Relaxed crystal structures

K3Ba2TaO6 (C2/m), relaxed in r2SCAN+rVV10:
{"group": "C2/m", "cell": {"a": 6.354, "b": 11.058, "c": 6.399, "beta": 109.58}, "sites": [["Ta", "2a", 0, 0, 0], ["Ba", "4g", 0, 0.3325, 0], ["K", "2d", 0, 0.5, 0.5], ["K", "4h", 0, 0.1567, 0.5], ["O", "4i", 0.799, 0, 0.1878], ["O", "8j", 0.1949, 0.1307, 0.1937]]}

Cs3Ba2TaO6 (C2/m), relaxed in r2SCAN+rVV10:
{"group": "C2/m", "cell": {"a": 6.457, "b": 11.182, "c": 6.96, "beta": 107.49}, "sites": [["Ta", "2a", 0, 0, 0], ["Ba", "4g", 0, 0.3331, 0], ["Cs", "2d", 0, 0.5, 0.5], ["Cs", "4h", 0, 0.1657, 0.5], ["O", "4i", 0.798, 0, 0.1762], ["O", "8j", 0.1872, 0.1298, 0.1704]]}

Rb2BaHfO4 (P2/c), relaxed in r2SCAN+rVV10:
{"group": "P2/c", "cell": {"a": 6.831, "b": 7.395, "c": 6.002, "beta": 108.26}, "sites": [["Hf", "2e", 0, 0.1152, 0.25], ["Ba", "2e", 0, 0.6234, 0.25], ["Rb", "2f", 0.5, 0.3638, 0.25], ["Rb", "2f", 0.5, 0.889, 0.25], ["O", "4g", 0.1664, 0.0964, -0.0007], ["O", "4g", 0.1931, 0.3128, 0.4369]]}

Cs3K3Ba4Ta2O12 (C2/m), relaxed in r2SCAN+rVV10:
{"group": "C2/m", "cell": {"a": 6.407, "b": 11.123, "c": 13.36, "beta": 108.54}, "sites": [["Ta", "4i", 0.9909, 0, 0.2374], ["Ba", "8j", 0.9909, 0.3328, 0.2372], ["K", "2b", 0, 0.5, 0], ["K", "4g", 0, 0.1561, 0], ["Cs", "2d", 0, 0.5, 0.5], ["Cs", "4h", 0, 0.1658, 0.5], ["O", "4i", 0.7906, 0, 0.3292], ["O", "8j", 0.1799, 0.13, 0.3274], ["O", "4i", 0.1941, 0, 0.1478], ["O", "8j", 0.7984, 0.1305, 0.1459]]}

BaY2O4 (Pmmn), relaxed in r2SCAN+rVV10:
{"group": "Pmmn", "origin": 2, "cell": {"a": 12.613, "b": 6.782, "c": 5.9}, "sites": [["Y", "4d", 0, 0, 0.5], ["Y", "4f", 0.5172, 0.25, -0.0069], ["Ba", "2b", 0.75, 0.25, 0.3619], ["Ba", "2a", 0.75, 0.75, -0.0426], ["O", "4f", 0.4176, 0.25, 0.3127], ["O", "4f", 0.5941, 0.25, 0.651], ["O", "8g", 0.5965, 0.5047, 0.1661]]}

Cs3K3Ba4Ta2O12 (Cm), relaxed in r2SCAN+rVV10:
{"group": "Cm", "cell": {"a": 6.402, "b": 11.077, "c": 12.808, "beta": 90.18}, "sites": [["Ta", "2a", 0.8335, 0, 0.235], ["Ta", "2a", 0.1676, 0, 0.7666], ["Ba", "4b", 0.8338, 0.3337, 0.234], ["Ba", "4b", 0.1667, 0.3325, 0.764], ["K", "2a", 0.5057, 0, -0.0028], ["K", "4b", -0.001, 0.1571, -0.0009], ["Cs", "2a", 0.1851, 0, 0.4935], ["Cs", "4b", 0.186, 0.3354, 0.4932], ["O", "2a", 0.5765, 0, 0.3275], ["O", "4b", 0.9622, 0.1322, 0.3247], ["O", "2a", 0.0951, 0, 0.1472], ["O", "4b", 0.7013, 0.1303, 0.1451], ["O", "2a", 0.431, 0, 0.678], ["O", "4b", 0.0386, 0.1297, 0.674], ["O", "2a", 0.9047, 0, 0.8543], ["O", "4b", 0.2968, 0.1309, 0.8574]]}

Cs3K3Ba4Ta2O12 (F222), relaxed in r2SCAN+rVV10:
{"group": "F222", "cell": {"a": 7.716, "b": 10.576, "c": 21.922}, "sites": [["Ta", "4a", 0, 0, 0], ["Ta", "4c", 0.25, 0.25, 0.25], ["Ba", "8g", 0, 0, 0.17], ["Ba", "8h", 0.25, 0.25, 0.4196], ["Cs", "4b", 0, 0, 0.5], ["Cs", "8h", 0.25, 0.25, 0.5938], ["K", "4d", 0.25, 0.25, 0.75], ["K", "8g", 0, 0, 0.3296], ["O", "8f", 0, 0.1917, 0], ["O", "8i", 0.25, 0.4446, 0.25], ["O", "16k", 0.1816, 0.0084, 0.0666], ["O", "16k", 0.4362, 0.2493, 0.3151]]}

Cs3K3Ba4Ta2O12 (F222), relaxed in r2SCAN+rVV10:
{"group": "F222", "cell": {"a": 7.553, "b": 10.518, "c": 23.662}, "sites": [["Ta", "4a", 0, 0, 0], ["Ta", "4c", 0.25, 0.25, 0.25], ["K", "8g", 0, 0, 0.1603], ["Cs", "8h", 0.25, 0.25, 0.4099], ["Cs", "4b", 0, 0, 0.5], ["Ba", "8h", 0.25, 0.25, 0.569], ["K", "4d", 0.25, 0.25, 0.75], ["Ba", "8g", 0, 0, 0.3165], ["O", "8f", 0, 0.195, 0], ["O", "8i", 0.25, 0.4487, 0.25], ["O", "16k", 0.1839, -0.0156, 0.0613], ["O", "16k", 0.4441, 0.2593, 0.3082]]}
